Relaxed point defects in CrAl3O6 (R3)

Each is one defect in a periodic cell, named by the atoms that it adds and removes. Nearby atoms may have rearranged, and its site needn't be the most stable one. Unless it was free, the lattice is the bulk crystal's, which may come from another functional.

One interstitial H atom (Al12Cr4HO24, net moment 1 μB), relaxed in r2SCAN+U with the lattice free:
41
Lattice="-4.8365 -2.7923 4.3673 -4.8363 2.7921 -4.3672 -0.0002 -8.3767 -0.0002" pbc="T T T"
Cr -4.834 -2.79 -4.049
O -3.829 -4.309 -3.288
O -4.013 -1.163 -3.288
O -4.165 1.292 -3.25
H -4.837 -2.789 -2.556
Al -4.834 -5.591 -2.421
Al -7.27 -4.191 -1.93
Al -2.403 -4.199 -1.929
Al -4.829 0.009 -1.937
O -5.603 -6.882 -1.097
O -8.167 -5.595 -1.072
O -3.34 -5.604 -1.108
O -5.581 -4.267 -1.099
O -8.017 -2.678 -1.111
O -3.182 -2.695 -1.098
O -5.735 -1.41 -1.101
O -7.981 -0.086 -1.109
O -3.154 -0.082 -1.096
Al -7.25 -6.983 -0.223
Al -2.423 -6.978 -0.223
Al -4.833 -2.79 -0.199
Cr -4.836 -5.588 0.236
Cr -7.249 -1.39 0.233
Cr -2.414 -1.393 0.239
O -6.46 -8.21 1.133
O -1.644 -8.198 1.131
O -3.878 -7.051 1.131
O -6.581 -5.699 1.132
O -1.819 -5.691 1.076
O -4.069 -4.009 1.12
O -1.44 -2.855 1.124
O -6.274 -2.841 1.128
O -4.158 -1.506 1.137
Al -7.236 -4.179 1.948
Al -2.431 -4.18 1.943
Al -4.833 -8.381 1.988
Al -4.832 -2.781 2.448
O -5.596 -9.673 3.297
O -5.575 -7.068 3.295
O -5.744 -4.199 3.271
Al -4.828 -5.58 4.139
